Relaxed point defects in Bi2O2S (Pnnm)

Each is one defect in a periodic cell, named by the atoms that it adds and removes. Nearby atoms may have rearranged, and its site needn't be the most stable one. Unless it was free, the lattice is the bulk crystal's, which may come from another functional.

One O vacancy (Bi32O31S16, charge +2), loosely relaxed in r2SCAN:
79
Lattice="-7.8409 0 7.6979 -7.8409 0 -7.6979 0 -11.9645 0" pbc="T T T"
Bi -9.392 -10.209 -5.807
O -7.526 -9 -5.779
O -8.127 -2.973 -5.771
S -5.866 -6.09 -5.747
Bi -6.415 -1.604 -5.582
O -9.511 -8.972 -3.859
O -5.559 -8.968 -3.854
Bi -7.382 -7.694 -3.877
Bi -4.336 -4.251 -3.939
S -7.796 -0.09 -3.919
S -3.985 -0.113 -3.889
Bi -11.391 -7.768 -3.839
Bi -8.255 -4.211 -3.836
O -10.125 -3.003 -3.828
O -6.18 -2.98 -3.839
Bi -13.315 -10.256 -1.908
Bi -9.392 -10.207 -1.894
Bi -5.505 -10.232 -1.9
O -11.445 -9 -1.936
O -7.526 -8.983 -1.92
O -3.631 -8.988 -1.913
S -5.907 -6.004 -1.924
S -1.939 -5.9 -1.866
O -8.112 -2.955 -1.916
O -4.232 -3.004 -1.932
Bi -10.288 -1.712 -1.931
Bi -6.25 -1.731 -1.896
Bi -2.421 -1.738 -1.932
S -9.923 -5.834 -1.843
O -12.086 -3.015 -1.821
S -3.891 -11.953 0.001
S -15.611 -11.897 -0.009
S -7.746 -11.864 0.001
S -11.644 -11.831 -0.005
O -13.398 -8.977 -0.005
O -9.515 -8.975 -0.003
O -5.573 -8.952 -0.003
O -1.665 -8.949 -0.005
Bi -11.398 -7.751 0.008
Bi -15.221 -7.694 0.01
Bi -7.391 -7.675 0.009
Bi -3.515 -7.712 0.007
Bi -11.754 -4.426 -0.021
Bi -0.597 -4.389 -0.008
Bi -4.318 -4.288 -0.014
Bi -8.155 -4.234 -0.014
O -10.056 -3.027 -0.001
O -6.152 -3.003 -0.001
O -2.293 -3.031 -0.003
S -9.924 -5.839 1.848
O -12.091 -3.014 1.805
Bi -13.311 -10.258 1.894
Bi -9.389 -10.212 1.877
Bi -5.504 -10.236 1.882
O -11.445 -9 1.939
O -7.527 -8.985 1.925
O -3.627 -8.989 1.917
S -5.9 -6.007 1.923
S -1.93 -5.902 1.859
O -8.114 -2.956 1.906
O -4.232 -3.004 1.92
Bi -10.291 -1.714 1.932
Bi -6.252 -1.733 1.904
Bi -2.423 -1.735 1.942
O -5.558 -8.965 3.847
Bi -8.262 -4.214 3.807
O -10.132 -3.005 3.823
O -6.181 -2.983 3.84
O -9.511 -8.969 3.854
Bi -11.387 -7.767 3.852
Bi -7.384 -7.696 3.892
Bi -4.34 -4.25 3.91
S -7.786 -0.087 3.922
S -3.965 -0.111 3.877
Bi -6.431 -1.605 5.591
S -5.866 -6.083 5.742
Bi -9.39 -10.211 5.795
O -7.523 -9.002 5.782
O -8.141 -2.969 5.755

One S vacancy (Bi32O32S15, charge +2), loosely relaxed in r2SCAN:
79
Lattice="-7.8409 0 7.6979 -7.8409 0 -7.6979 0 -11.9645 0" pbc="T T T"
O -7.555 -8.998 -5.788
O -8.123 -2.955 -5.796
Bi -9.484 -10.132 -5.713
Bi -6.195 -1.825 -5.695
S -7.831 -11.962 -3.857
O -9.519 -8.951 -3.862
O -5.569 -8.956 -3.851
Bi -8.29 -4.271 -3.874
O -6.158 -3.012 -3.858
Bi -11.359 -7.662 -3.813
Bi -7.391 -7.688 -3.848
Bi -4.325 -4.3 -3.834
O -10.108 -3.006 -3.848
Bi -13.271 -10.235 -1.974
Bi -2.409 -1.732 -1.963
Bi -9.357 -10.241 -1.926
Bi -5.472 -10.222 -1.922
O -11.455 -8.995 -1.931
O -7.535 -8.984 -1.929
O -3.605 -8.974 -1.939
S -13.674 -6.019 -1.943
S -9.792 -5.98 -1.947
S -5.857 -6.006 -1.941
S -1.983 -5.969 -1.941
O -12.071 -2.989 -1.943
O -8.139 -2.98 -1.934
O -4.222 -2.972 -1.935
Bi -10.209 -1.741 -1.906
Bi -6.32 -1.721 -1.911
S -7.834 -11.961 -0.004
S -3.839 -11.91 -0.006
O -13.426 -8.988 -0.006
O -9.494 -8.966 -0.006
O -5.575 -8.943 -0.005
O -1.664 -8.944 -0.006
Bi -15.254 -7.727 0.003
Bi -11.354 -7.733 0.004
Bi -7.429 -7.699 0.007
Bi -3.498 -7.67 -0.001
Bi -12.179 -4.291 -0.004
Bi -8.251 -4.261 -0.013
Bi -4.325 -4.229 -0.004
Bi -0.423 -4.237 -0.009
O -14.013 -3.02 -0.002
O -10.102 -3.019 -0.002
O -6.183 -2.997 -0.001
O -2.251 -2.976 -0.004
S -11.829 -0.052 -0.003
Bi -9.356 -10.242 1.905
Bi -5.471 -10.219 1.897
O -11.454 -8.993 1.929
O -7.535 -8.984 1.929
O -3.605 -8.974 1.937
S -13.689 -6.004 1.93
S -9.811 -5.967 1.936
S -5.877 -5.986 1.937
S -1.995 -5.947 1.934
O -12.071 -2.989 1.932
O -8.141 -2.979 1.923
O -4.222 -2.969 1.924
Bi -10.206 -1.74 1.917
Bi -6.324 -1.717 1.921
Bi -13.268 -10.228 1.957
Bi -2.412 -1.724 1.97
S -11.761 -11.963 3.843
O -5.568 -8.959 3.841
Bi -11.353 -7.66 3.826
Bi -8.287 -4.272 3.843
Bi -4.321 -4.3 3.806
O -10.109 -3.01 3.845
S -7.843 -0.005 3.846
S -3.918 -0.004 3.846
O -9.518 -8.951 3.853
Bi -7.387 -7.69 3.869
O -6.159 -3.014 3.856
Bi -9.484 -10.144 5.692
Bi -6.194 -1.832 5.704
O -7.555 -9.008 5.786
O -8.122 -2.966 5.781

One Bi vacancy (Bi31O32S16, charge -3), relaxed in r2SCAN:
79
Lattice="-7.8409 0 7.6979 -7.8409 0 -7.6979 0 -11.9645 0" pbc="T T T"
Bi -9.354 -10.208 -5.845
O -8.105 -3.015 -5.791
Bi -6.263 -1.785 -5.766
O -7.521 -9.082 -5.668
S -5.807 -5.905 -5.691
Bi -7.455 -7.718 -3.963
O -9.53 -8.929 -3.865
O -5.577 -8.923 -3.857
Bi -4.35 -4.324 -3.886
O -10.07 -2.99 -3.86
Bi -11.388 -7.715 -3.826
Bi -8.262 -4.268 -3.844
O -6.157 -3.007 -3.835
S -7.87 -0.054 -3.814
S -3.947 -0.099 -3.804
O -11.483 -8.964 -1.951
O -7.562 -8.955 -1.951
S -9.824 -5.902 -1.96
Bi -13.427 -10.197 -1.871
Bi -9.388 -10.205 -1.944
Bi -5.475 -10.211 -1.941
O -3.649 -8.96 -1.94
S -5.907 -5.941 -1.897
S -2.002 -5.907 -1.927
O -12.042 -2.989 -1.94
O -8.119 -2.971 -1.926
O -4.214 -2.953 -1.895
Bi -2.357 -1.76 -1.931
Bi -10.213 -1.705 -1.924
Bi -6.252 -1.725 -1.937
S -15.593 -11.857 -0.003
S -7.835 -11.881 -0.004
S -3.952 -11.941 -0.004
O -13.284 -9.067 -0.009
O -1.74 -9.021 -0.01
O -9.554 -8.949 -0.007
O -5.601 -8.937 -0.007
Bi -11.492 -7.766 0.004
Bi -7.432 -7.685 0.003
Bi -3.439 -7.698 0.002
Bi -0.427 -4.411 -0.009
Bi -12.139 -4.288 -0.013
Bi -4.32 -4.253 -0.008
Bi -8.226 -4.229 -0.009
O -2.217 -3.06 0
O -13.971 -3.024 0
O -10.082 -2.991 0
O -6.183 -2.995 0
S -11.734 -0.105 0.002
Bi -13.433 -10.198 1.845
Bi -9.388 -10.208 1.913
Bi -5.47 -10.21 1.915
O -11.484 -8.967 1.948
O -7.562 -8.957 1.948
O -3.647 -8.957 1.933
S -5.907 -5.94 1.894
S -2.007 -5.906 1.926
O -12.043 -2.992 1.933
O -8.118 -2.973 1.918
O -4.213 -2.952 1.89
Bi -2.358 -1.755 1.947
Bi -10.217 -1.707 1.943
S -9.821 -5.906 1.957
Bi -6.256 -1.721 1.953
O -5.577 -8.923 3.845
Bi -11.389 -7.719 3.828
Bi -8.26 -4.268 3.824
O -6.159 -3.003 3.839
S -7.877 -0.063 3.799
S -3.943 -0.096 3.793
O -9.53 -8.932 3.852
Bi -4.35 -4.318 3.864
O -10.069 -2.993 3.864
Bi -7.457 -7.72 3.962
O -7.521 -9.087 5.657
S -5.812 -5.899 5.692
Bi -9.36 -10.209 5.818
O -8.105 -3.015 5.786
Bi -6.262 -1.783 5.782

One Bi vacancy (Bi31O32S16, charge -2, atomic moments summing to 0.7 μB), relaxed in r2SCAN:
79
Lattice="-7.8409 0 7.6979 -7.8409 0 -7.6979 0 -11.9645 0" pbc="T T T"
Bi -9.358 -10.21 -5.847
O -8.103 -3.009 -5.787
Bi -6.257 -1.779 -5.765
O -7.526 -9.084 -5.663
Bi -7.47 -7.735 -3.95
O -9.538 -8.931 -3.867
O -5.577 -8.924 -3.852
Bi -4.325 -4.294 -3.859
O -10.084 -3.004 -3.863
Bi -11.395 -7.718 -3.82
Bi -8.25 -4.261 -3.827
O -6.146 -3.005 -3.833
S -7.88 -0.064 -3.815
S -3.951 -0.104 -3.8
O -11.487 -8.965 -1.957
S -13.631 -5.928 -2.01
S -9.817 -5.904 -1.951
Bi -13.432 -10.196 -1.871
Bi -9.393 -10.214 -1.941
Bi -5.473 -10.216 -1.941
O -7.566 -8.963 -1.949
O -3.651 -8.958 -1.941
S -5.912 -5.915 -1.889
S -1.987 -5.909 -1.934
O -12.036 -2.996 -1.945
O -8.119 -2.964 -1.924
O -4.208 -2.957 -1.906
Bi -10.214 -1.699 -1.92
Bi -6.252 -1.716 -1.936
Bi -2.356 -1.741 -1.937
S -3.956 -11.955 -0.006
S -15.593 -11.858 -0.004
S -7.842 -11.883 -0.008
O -13.283 -9.07 -0.01
O -9.555 -8.953 -0.009
O -1.753 -9.021 -0.011
O -5.599 -8.932 -0.008
Bi -11.489 -7.768 0.002
Bi -7.45 -7.7 0.001
Bi -3.459 -7.715 0.002
Bi -0.435 -4.356 -0.01
Bi -12.109 -4.272 -0.009
Bi -4.328 -4.254 -0.009
Bi -8.218 -4.226 -0.008
O -13.97 -3.033 0.002
O -10.083 -2.989 0.001
O -6.167 -2.993 0.001
O -2.235 -3.049 0
S -11.735 -0.121 -0.001
Bi -13.436 -10.198 1.844
Bi -9.396 -10.217 1.911
Bi -5.471 -10.214 1.915
O -7.567 -8.964 1.944
O -3.651 -8.956 1.935
S -9.815 -5.907 1.947
S -5.91 -5.913 1.889
S -1.989 -5.908 1.937
O -12.037 -2.997 1.94
O -8.117 -2.968 1.919
O -4.207 -2.957 1.901
Bi -10.216 -1.7 1.943
O -11.488 -8.965 1.95
S -13.623 -5.933 2.013
Bi -6.255 -1.712 1.96
Bi -2.358 -1.736 1.952
O -9.539 -8.933 3.85
O -5.578 -8.923 3.839
Bi -11.397 -7.721 3.818
Bi -8.248 -4.264 3.81
Bi -4.322 -4.29 3.838
O -6.146 -3.005 3.839
S -7.888 -0.073 3.794
S -3.955 -0.106 3.787
Bi -7.472 -7.736 3.946
O -10.08 -3.007 3.868
O -7.528 -9.09 5.648
Bi -9.367 -10.209 5.82
O -8.102 -3.009 5.785
Bi -6.253 -1.78 5.786

One interstitial O atom (Bi32O33S16, charge -2), loosely relaxed in r2SCAN:
81
Lattice="-7.8409 0 7.6979 -7.8409 0 -7.6979 0 -11.9645 0" pbc="T T T"
Bi -9.128 -10.179 -5.948
Bi -6.325 -1.77 -5.812
S -5.857 -5.896 -5.72
O -8.17 -3.055 -5.747
O -7.462 -8.784 -5.597
S -7.832 -11.894 -3.958
O -9.467 -8.93 -3.875
Bi -11.302 -7.718 -3.893
Bi -8.275 -4.257 -3.851
Bi -4.361 -4.265 -3.858
S -11.775 -11.896 -3.815
O -5.539 -8.893 -3.796
O -10.1 -2.996 -3.812
O -6.192 -2.994 -3.847
Bi -7.405 -7.63 -3.745
Bi -9.378 -10.247 -2.02
Bi -5.398 -10.241 -1.968
O -11.401 -8.971 -1.959
Bi -13.261 -10.175 -1.918
O -7.544 -9.007 -1.926
O -3.618 -8.966 -1.888
S -9.754 -5.987 -1.9
S -5.887 -5.947 -1.866
S -2.016 -5.89 -1.944
O -12.067 -2.99 -1.918
O -8.145 -2.951 -1.929
O -4.272 -2.968 -1.917
Bi -10.225 -1.761 -1.905
Bi -6.272 -1.73 -1.901
Bi -2.336 -1.743 -1.865
O -15.416 -10.086 0.025
O -9.486 -9.026 0.001
O -5.59 -8.98 -0.002
O -13.197 -8.835 -0.004
O -1.751 -8.699 -0.004
Bi -15.206 -7.86 0.008
Bi -7.44 -7.768 0.008
Bi -11.241 -7.695 0.012
Bi -3.607 -7.639 0.004
Bi -12.213 -4.318 -0.016
Bi -8.255 -4.259 -0.011
Bi -4.355 -4.251 -0.01
Bi -0.458 -4.335 -0.016
O -14.027 -3.092 0.002
O -2.323 -3.102 0.002
O -10.104 -3.015 0.004
O -6.199 -2.968 0.002
S -0.423 -0.727 -0.025
S -11.978 -0.055 0
S -7.944 -0.072 -0.009
S -3.981 -0.071 -0.013
Bi -13.274 -10.174 1.9
O -7.541 -9.016 1.935
O -3.621 -8.954 1.892
S -9.74 -5.995 1.901
S -5.899 -5.941 1.882
S -2.018 -5.893 1.944
O -12.071 -2.99 1.911
O -8.145 -2.956 1.919
O -4.266 -2.961 1.912
Bi -10.222 -1.761 1.926
Bi -6.282 -1.727 1.925
Bi -2.337 -1.742 1.873
Bi -9.382 -10.252 2.007
Bi -5.391 -10.242 1.951
O -11.401 -8.973 1.965
S -11.794 -11.909 3.806
O -5.537 -8.9 3.794
Bi -7.407 -7.65 3.766
Bi -8.27 -4.268 3.832
Bi -4.361 -4.26 3.838
O -10.103 -3.013 3.806
O -6.192 -2.995 3.841
S -7.85 -11.929 3.945
O -9.465 -8.943 3.876
Bi -11.303 -7.731 3.908
O -7.453 -8.806 5.613
S -5.873 -5.876 5.719
O -8.17 -3.065 5.734
Bi -6.339 -1.764 5.821
Bi -9.129 -10.176 5.961

One interstitial Bi atom (Bi33O32S16, charge +5), loosely relaxed in r2SCAN:
81
Lattice="-7.8409 0 7.6979 -7.8409 0 -7.6979 0 -11.9645 0" pbc="T T T"
O -7.626 -9.242 -6.106
O -8.174 -3.033 -5.787
Bi -9.683 -10.045 -5.672
S -9.831 -5.951 -5.682
Bi -6.265 -1.89 -5.74
S -11.572 -11.899 -3.905
O -6.157 -2.998 -3.886
S -7.668 -11.908 -3.82
O -5.572 -8.964 -3.822
O -9.445 -8.842 -3.82
Bi -7.306 -7.625 -3.83
Bi -11.218 -7.515 -3.768
Bi -8.299 -4.36 -3.758
Bi -4.356 -4.292 -3.841
O -10.126 -3.097 -3.736
Bi -12.907 -10.452 -2.336
S -6.017 -5.958 -2.057
O -3.713 -8.779 -1.963
O -4.219 -3.085 -1.953
Bi -2.321 -1.931 -2.028
Bi -6.326 -1.666 -1.957
Bi -9.267 -10.226 -1.939
Bi -5.552 -10.066 -1.873
O -11.331 -9.019 -1.942
O -7.482 -8.906 -1.91
S -13.672 -6.06 -1.858
S -9.731 -5.981 -1.893
O -12.097 -2.972 -1.883
O -8.112 -2.933 -1.91
Bi -10.205 -1.774 -1.85
S -3.467 -11.952 0.012
S -7.649 -11.898 0.005
Bi -14.806 -10.553 -0.009
O -9.422 -8.986 0.014
O -13.415 -8.861 0.002
O -1.922 -8.943 0.006
O -5.595 -8.831 0.01
Bi -11.384 -7.849 0.013
Bi -7.542 -7.606 0.026
Bi -3.559 -7.569 0.018
Bi -15.168 -7.447 0.021
Bi -12.149 -4.327 0.007
Bi -0.457 -4.29 0.004
Bi -8.139 -4.193 0
Bi -4.34 -4.214 0.002
O -14.068 -3.124 0.01
O -2.332 -3.089 0.009
O -10.066 -3.033 0.008
O -6.148 -2.964 0.01
S -1.375 -0.184 0.023
S -11.733 -0.004 0.01
Bi -5.554 -10.066 1.88
O -7.482 -8.91 1.944
S -13.686 -6.042 1.88
S -9.758 -5.964 1.903
O -12.094 -2.97 1.891
O -8.111 -2.936 1.914
Bi -10.202 -1.771 1.874
Bi -9.272 -10.225 1.952
O -11.339 -9.024 1.963
O -3.711 -8.783 1.984
O -4.227 -3.081 1.963
Bi -2.326 -1.93 2.047
Bi -6.326 -1.669 1.986
S -6.039 -5.957 2.087
Bi -12.924 -10.445 2.347
Bi -8.297 -4.367 3.749
O -5.56 -8.967 3.838
O -9.456 -8.84 3.835
Bi -11.227 -7.513 3.798
Bi -4.362 -4.293 3.842
O -10.125 -3.095 3.751
S -11.582 -11.893 3.914
S -7.676 -11.912 3.851
Bi -7.302 -7.639 3.888
O -6.166 -3.003 3.906
Bi -9.691 -10.051 5.679
S -9.826 -5.957 5.695
O -8.175 -3.039 5.8
Bi -6.27 -1.89 5.762
O -7.634 -9.227 6.107

One interstitial Bi atom (Bi33O32S16, charge +3), loosely relaxed in r2SCAN:
81
Lattice="-7.8409 0 7.6979 -7.8409 0 -7.6979 0 -11.9645 0" pbc="T T T"
S -5.856 -5.922 -5.75
O -7.719 -9.195 -5.715
S -9.809 -6.014 -5.749
O -8.186 -3.022 -5.743
Bi -6.334 -1.778 -5.727
Bi -9.677 -10.346 -5.455
O -5.552 -8.942 -3.852
Bi -7.457 -7.808 -3.921
O -6.177 -3.002 -3.855
S -11.73 -11.87 -3.835
O -9.54 -8.926 -3.783
Bi -11.32 -7.576 -3.844
Bi -8.257 -4.299 -3.789
Bi -4.272 -4.172 -3.822
O -10.118 -3.021 -3.804
S -7.846 -0.05 -3.777
Bi -13.009 -10.333 -2.185
O -3.601 -8.965 -1.995
S -9.818 -5.946 -1.951
Bi -5.509 -10.167 -1.902
O -7.5 -8.964 -1.948
O -11.392 -8.944 -1.929
S -5.948 -5.933 -1.941
O -8.147 -2.973 -1.907
O -4.242 -3.004 -1.933
O -12.057 -2.916 -1.906
Bi -10.132 -1.727 -1.919
Bi -6.28 -1.723 -1.887
Bi -9.318 -10.227 -1.844
Bi -2.394 -1.764 -1.821
S -11.757 -11.861 -0.013
S -7.81 -11.932 -0.004
Bi -15.279 -10.104 -0.03
O -1.722 -9.417 0
O -9.436 -8.907 -0.02
O -5.518 -8.88 -0.02
O -13.411 -8.651 0.013
Bi -3.26 -7.81 -0.001
Bi -11.289 -7.673 -0.02
Bi -7.326 -7.581 -0.019
Bi -14.904 -7.079 -0.009
Bi -4.442 -4.377 0.013
Bi -12.09 -4.159 0.02
Bi -8.228 -4.243 0.01
Bi -0.466 -4.172 0.009
O -2.342 -3.065 0.017
O -14.028 -3.037 0.02
O -10.078 -2.955 0.01
O -6.211 -3.026 0.012
S -4.084 -0.167 0.005
S -0.447 -0.607 0.075
Bi -9.311 -10.218 1.8
Bi -5.53 -10.165 1.86
O -11.379 -8.941 1.905
O -7.502 -8.947 1.912
S -9.833 -5.927 1.947
S -5.938 -5.934 1.91
O -8.147 -2.96 1.922
O -4.25 -3.03 1.945
O -12.038 -2.915 1.926
Bi -2.382 -1.787 1.884
Bi -10.133 -1.72 1.946
Bi -6.272 -1.72 1.919
O -3.61 -8.971 1.972
Bi -12.992 -10.328 2.128
O -9.54 -8.908 3.739
S -7.804 -11.95 3.789
S -11.711 -11.848 3.824
O -5.561 -8.93 3.812
Bi -11.324 -7.565 3.82
Bi -8.266 -4.273 3.818
O -10.104 -2.987 3.841
Bi -7.455 -7.773 3.892
Bi -4.288 -4.178 3.851
O -6.181 -2.986 3.892
Bi -9.663 -10.316 5.395
O -7.749 -9.085 5.696
S -9.841 -5.974 5.732
S -5.853 -5.939 5.744
O -8.18 -3.005 5.773
Bi -6.315 -1.785 5.786

One interstitial Bi atom (Bi33O32S16, charge +4, atomic moments summing to 0.7 μB), loosely relaxed in r2SCAN:
81
Lattice="-7.8409 0 7.6979 -7.8409 0 -7.6979 0 -11.9645 0" pbc="T T T"
O -7.536 -9.28 -6.136
Bi -9.588 -10.163 -5.784
S -5.954 -5.909 -5.779
O -8.206 -3.013 -5.765
Bi -6.316 -1.839 -5.749
S -11.528 -11.882 -3.969
O -9.419 -8.914 -3.947
Bi -11.182 -7.578 -3.869
O -6.194 -2.993 -3.851
S -7.588 -11.849 -3.836
Bi -8.29 -4.271 -3.822
Bi -4.369 -4.255 -3.835
O -10.136 -3.02 -3.796
O -5.549 -8.88 -3.749
Bi -7.334 -7.606 -3.75
Bi -12.897 -10.398 -2.481
Bi -9.263 -10.244 -1.976
O -11.291 -8.991 -1.996
S -6.023 -5.964 -1.989
O -7.539 -8.901 -1.904
O -3.659 -8.912 -1.898
S -9.739 -6.044 -1.947
S -1.989 -5.952 -1.932
O -12.099 -2.984 -1.91
O -4.259 -3.03 -1.91
O -8.165 -2.942 -1.904
Bi -10.221 -1.795 -1.873
Bi -2.391 -1.817 -1.898
Bi -6.32 -1.687 -1.898
Bi -5.519 -10.168 -1.79
S -7.781 -11.913 0.011
Bi -14.538 -10.557 -0.039
O -9.45 -9.05 0.019
O -5.639 -8.852 0.011
O -1.803 -8.913 0.008
O -13.337 -8.69 0.002
Bi -11.302 -7.809 0.007
Bi -7.549 -7.633 0.043
Bi -3.523 -7.613 0.014
Bi -15.199 -7.484 0.032
Bi -12.224 -4.318 0.011
Bi -0.436 -4.278 -0.006
Bi -8.208 -4.22 0.002
Bi -4.372 -4.241 0.01
O -14.072 -3.089 0.012
O -2.341 -3.077 0.007
O -10.109 -3.033 0.012
O -6.218 -3.01 0.016
S -0.58 -0.491 0.014
S -11.899 -0.062 0.003
S -4.001 -0.015 0.001
Bi -5.523 -10.171 1.792
O -7.54 -8.914 1.949
O -3.655 -8.917 1.913
S -2 -5.944 1.942
O -12.098 -2.985 1.921
O -4.257 -3.03 1.929
O -8.171 -2.937 1.918
Bi -10.221 -1.792 1.902
Bi -2.382 -1.822 1.914
Bi -6.324 -1.688 1.933
Bi -9.291 -10.239 1.986
O -11.317 -8.996 2.013
S -9.784 -6.013 1.956
S -6.055 -5.96 2.04
Bi -12.961 -10.38 2.47
O -5.527 -8.889 3.759
Bi -8.291 -4.285 3.816
Bi -4.376 -4.259 3.845
O -10.145 -3.022 3.81
S -7.589 -11.862 3.88
O -9.44 -8.912 3.946
Bi -7.326 -7.654 3.854
Bi -11.204 -7.577 3.882
O -6.202 -2.998 3.873
S -11.562 -11.861 3.971
Bi -9.601 -10.151 5.783
S -5.963 -5.915 5.807
O -8.208 -3.015 5.769
Bi -6.321 -1.841 5.775
O -7.553 -9.22 6.104

O in place of one Bi atom (Bi31O33S16, charge +1), loosely relaxed in r2SCAN:
80
Lattice="-7.8409 0 7.6979 -7.8409 0 -7.6979 0 -11.9645 0" pbc="T T T"
Bi -9.343 -10.225 -5.889
O -8.141 -3.018 -5.795
Bi -6.253 -1.82 -5.791
O -7.515 -9.123 -5.652
O -9.526 -8.929 -3.876
O -5.582 -8.927 -3.874
Bi -11.402 -7.771 -3.86
Bi -7.524 -7.812 -3.909
O -10.101 -3.001 -3.868
O -6.161 -3.032 -3.874
Bi -8.244 -4.26 -3.797
Bi -4.193 -4.206 -3.788
S -7.929 -0.14 -3.835
S -3.993 -0.109 -3.789
Bi -5.456 -10.227 -1.954
O -11.447 -9.017 -1.969
O -7.579 -8.979 -1.99
O -4.214 -2.97 -1.965
Bi -6.289 -1.705 -1.973
Bi -13.405 -10.231 -1.865
Bi -9.405 -10.242 -1.946
O -3.659 -8.966 -1.949
S -5.998 -5.918 -1.887
S -9.91 -5.815 -1.916
S -2.16 -5.845 -1.939
O -12.014 -2.994 -1.931
O -8.129 -2.98 -1.947
Bi -10.194 -1.654 -1.912
Bi -2.33 -1.698 -1.935
S -13.716 -6.217 -1.429
S -15.654 -11.886 -0.009
S -3.966 -11.933 -0.011
O -13.248 -9.091 -0.008
O -9.483 -9.037 -0.007
O -5.618 -8.971 -0.007
O -1.736 -8.998 -0.012
Bi -11.394 -7.833 0.002
Bi -7.407 -7.712 0.008
Bi -3.464 -7.711 0
O -14.553 -6.333 0.043
Bi -0.579 -4.286 0.002
Bi -11.932 -4.21 -0.005
Bi -8.167 -4.244 -0.016
Bi -4.359 -4.245 -0.009
O -13.992 -3.13 -0.004
O -6.184 -2.961 0.005
O -2.321 -2.958 -0.004
O -10.044 -2.947 0.003
S -11.732 -0.137 -0.005
S -7.897 -0.026 0.013
S -13.671 -6.233 1.49
Bi -13.409 -10.214 1.852
Bi -9.398 -10.249 1.917
Bi -5.443 -10.243 1.919
O -3.653 -8.973 1.943
S -5.98 -5.928 1.915
S -9.894 -5.841 1.931
S -2.148 -5.84 1.944
O -12.017 -2.99 1.928
O -8.134 -2.984 1.948
Bi -10.184 -1.666 1.936
O -11.455 -9.014 1.97
O -7.575 -8.991 1.995
O -4.204 -2.963 1.952
Bi -6.295 -1.716 1.999
Bi -2.349 -1.673 1.965
Bi -8.24 -4.275 3.778
Bi -4.186 -4.216 3.755
S -7.971 -0.151 3.809
S -3.966 -0.112 3.775
O -9.526 -8.93 3.868
O -5.574 -8.945 3.862
Bi -11.385 -7.756 3.852
Bi -7.518 -7.833 3.913
O -6.166 -3.056 3.882
O -10.103 -3.014 3.873
O -7.519 -9.154 5.638
O -8.143 -3.014 5.791
Bi -6.241 -1.838 5.816
Bi -9.357 -10.237 5.863

O in place of one Bi atom (Bi31O33S16, charge -1), loosely relaxed in r2SCAN:
80
Lattice="-7.8409 0 7.6979 -7.8409 0 -7.6979 0 -11.9645 0" pbc="T T T"
Bi -9.352 -10.242 -5.869
O -8.134 -3.012 -5.781
Bi -6.262 -1.81 -5.768
O -7.522 -9.141 -5.648
O -9.526 -8.926 -3.87
O -5.581 -8.941 -3.865
Bi -7.515 -7.812 -3.923
O -10.104 -3.02 -3.871
O -6.159 -3.042 -3.865
Bi -11.387 -7.75 -3.845
Bi -8.244 -4.277 -3.802
Bi -4.192 -4.219 -3.789
S -7.914 -0.127 -3.821
S -3.977 -0.125 -3.792
O -11.458 -9.017 -1.968
O -7.572 -8.973 -1.987
O -12.024 -2.983 -1.952
O -8.133 -2.986 -1.954
O -4.21 -2.981 -1.959
Bi -6.298 -1.71 -1.973
Bi -13.408 -10.229 -1.873
Bi -9.394 -10.236 -1.922
Bi -5.458 -10.23 -1.944
O -3.655 -8.967 -1.946
S -5.979 -5.933 -1.896
S -2.131 -5.872 -1.946
S -9.892 -5.845 -1.943
Bi -10.212 -1.654 -1.919
Bi -2.358 -1.695 -1.927
S -13.723 -6.169 -1.476
S -3.956 -11.957 -0.009
S -15.659 -11.883 -0.004
S -7.847 -11.937 -0.003
O -13.25 -9.115 -0.006
O -9.497 -9.016 -0.003
O -5.613 -8.959 -0.005
O -1.74 -9.017 -0.003
Bi -11.443 -7.817 0.008
Bi -7.405 -7.684 0.008
Bi -3.448 -7.703 0.009
O -14.583 -6.405 0.015
Bi -4.365 -4.269 -0.012
Bi -0.522 -4.293 -0.01
Bi -11.992 -4.207 -0.006
Bi -8.2 -4.229 -0.008
O -13.986 -3.071 0.003
O -6.185 -2.977 0.001
O -2.319 -2.982 -0.001
O -10.038 -2.929 0.002
S -11.713 -0.138 0.003
S -13.686 -6.198 1.486
Bi -13.412 -10.225 1.859
Bi -9.391 -10.237 1.908
Bi -5.463 -10.23 1.926
O -3.658 -8.969 1.947
S -9.888 -5.857 1.934
S -5.965 -5.94 1.898
O -12.024 -2.979 1.949
Bi -10.211 -1.656 1.934
Bi -2.351 -1.698 1.942
O -11.457 -9.017 1.967
O -7.568 -8.974 1.989
S -2.131 -5.872 1.956
O -8.131 -2.988 1.951
O -4.207 -2.981 1.952
Bi -6.296 -1.711 1.998
Bi -8.243 -4.28 3.792
Bi -4.19 -4.224 3.77
S -7.916 -0.125 3.809
S -3.977 -0.127 3.78
O -9.525 -8.928 3.861
O -5.586 -8.946 3.859
Bi -7.515 -7.808 3.93
Bi -11.385 -7.745 3.852
O -10.103 -3.023 3.875
O -6.161 -3.045 3.87
O -7.522 -9.141 5.65
O -8.134 -3.007 5.774
Bi -6.257 -1.811 5.788
Bi -9.355 -10.241 5.862
